Relaxed structures: SrZr0.5Ti0.5O3/KNbO3 on SrHf0.5Sn0.5O3(001)

Each layer is strained to the substrate's lattice, and an alloy is one ordered cell. In a superlattice, the layers' middles were held while the interfaces relaxed.

Bulk SrZr0.5Ti0.5O3, strained in its (001) plane, started from a⁻a⁻c⁺ tilts (SrZr0.5Ti0.5O3), relaxed in r2SCAN:
{"group": "P2_1/c", "cell": {"a": 5.751, "b": 5.751, "c": 9.798, "beta": 125.88}, "sites": [["O", "4e", 0.2011, 0.7455, 0.9696], ["O", "4e", 0.2233, 0.2322, 0.9698], ["O", "4e", 0.3004, 0.5048, 0.7419], ["Sr", "4e", 0.2461, 0.5096, 0.2497], ["Ti", "2a", 0, 0, 0], ["Zr", "2d", 0.5, 0, 0.5]]}

Bulk SrZr0.5Ti0.5O3, strained in its (001) plane, started from a⁻a⁻c⁻ tilts (SrZr0.5Ti0.5O3), relaxed in r2SCAN:
{"group": "P-1", "cell": {"a": 5.68, "b": 5.68, "c": 5.684, "alpha": 91.4, "beta": 119.2, "gamma": 119.17}, "sites": [["O", "2i", 0.0012, 0.7744, 0.2886], ["O", "2i", 0.0591, 0.7416, 0.8012], ["O", "2i", 0.4859, 0.7125, 0.712], ["Sr", "2i", 0.4962, 0.2498, 0.7458], ["Ti", "1g", 0, 0.5, 0.5], ["Zr", "1a", 0, 0, 0]]}

A superlattice of the two layers (11 K, 11 Nb, 72 O, 13 Sr, 7 Ti and 6 Zr atoms), relaxed in r2SCAN:
120
Lattice="5.751 0 0 0 5.751 0 -0.0268 0 47.6412" pbc="T T T"
Nb 5.734 0.151 0.016
O 4.338 1.406 0.004
Ti 2.902 3.087 0.028
O 4.296 4.292 0
O 0.055 0.008 1.967
K 2.873 0.003 1.972
K 0.009 2.883 1.969
O 2.835 2.902 1.973
O 4.298 1.483 3.94
Nb 2.874 2.71 3.931
O 4.34 4.365 3.949
O 1.458 1.479 3.971
O 1.417 4.36 3.981
Nb 0.007 5.588 3.983
O 5.746 0.028 5.952
K -0.001 2.834 5.97
O 2.884 2.898 5.956
K 2.879 5.714 5.971
Nb 0 0 7.941
O 1.438 1.438 7.941
O 4.313 1.438 7.942
Nb 2.876 2.876 7.941
O 1.438 4.313 7.941
O 4.313 4.313 7.942
O 0 0 9.927
K 2.875 0 9.927
K 0 2.876 9.927
O 2.875 2.875 9.927
Nb 0 0 11.912
O 1.438 1.438 11.912
O 4.313 1.438 11.912
Nb 2.876 2.876 11.912
O 1.438 4.313 11.912
O 4.313 4.313 11.912
O 0 0 13.897
K 2.876 0 13.897
K 0 2.875 13.897
O 2.876 2.876 13.897
O 1.399 1.413 15.875
O 4.28 1.458 15.893
Nb 3.049 2.874 15.898
O 1.399 4.337 15.875
O 4.28 4.291 15.894
Nb 0.174 5.75 15.869
K 2.961 5.749 17.844
K 0.091 2.874 17.865
O 2.797 2.873 17.856
O 5.733 5.75 17.871
O 4.269 1.436 19.812
O 4.269 4.309 19.809
Nb 0.161 5.748 19.832
O 1.437 1.39 19.933
Nb 3.052 2.872 19.877
O 1.435 4.354 19.93
O 5.535 5.746 21.747
O 2.968 2.878 21.799
K 0.052 2.869 21.881
Sr 2.956 5.741 21.915
O 1.552 1.43 23.693
O 1.555 4.316 23.703
Zr 0.03 5.733 23.836
Ti 2.853 2.856 23.855
O 4.276 1.462 23.999
O 4.287 4.273 24.008
O 2.587 2.873 25.748
Sr 5.726 2.84 25.782
Sr 2.886 5.725 25.778
O 0.291 0.027 25.879
O 4.286 1.331 27.573
O 4.424 4.278 27.563
Ti -0.016 0.015 27.797
Zr 2.873 2.888 27.804
O 1.322 1.47 28.029
O 1.463 4.421 28.02
O 5.41 5.718 29.717
Sr 2.846 0.061 29.775
O 3.204 2.847 29.846
Sr 0.014 2.939 29.769
O 1.408 1.54 31.523
O 1.534 4.339 31.521
Zr -0.01 0 31.763
Ti 2.865 2.876 31.763
O 4.197 1.412 32.004
O 4.323 4.211 32.003
O 2.526 2.903 33.683
Sr 2.884 5.696 33.745
O 0.324 0.027 33.812
Sr 5.718 2.82 33.75
O 4.279 1.335 35.492
O 4.405 4.288 35.491
Ti -0.014 0 35.732
Zr 2.861 2.876 35.732
O 1.317 1.463 35.974
O 1.443 4.416 35.972
Sr 2.839 0.055 37.72
Sr 0.004 2.931 37.715
O 5.398 5.724 37.652
O 3.196 2.848 37.782
O 1.39 1.547 39.478
O 1.534 4.347 39.481
Ti 2.864 2.861 39.71
Zr -0.02 5.74 39.704
O 4.175 1.396 39.943
O 4.328 4.195 39.945
O 2.546 2.902 41.638
Sr 5.716 2.796 41.713
Sr 2.876 5.667 41.708
O 0.278 0.039 41.77
O 4.201 1.261 43.522
O 4.46 4.22 43.512
Ti 0.009 0.012 43.689
Zr 2.852 2.881 43.698
O 1.217 1.54 43.889
O 1.513 4.5 43.877
Sr 2.86 0.109 45.712
O 3.049 2.812 45.746
Sr 5.722 3 45.712
O 5.525 5.677 45.661
O 1.37 1.4 47.467
O 1.455 4.29 47.473
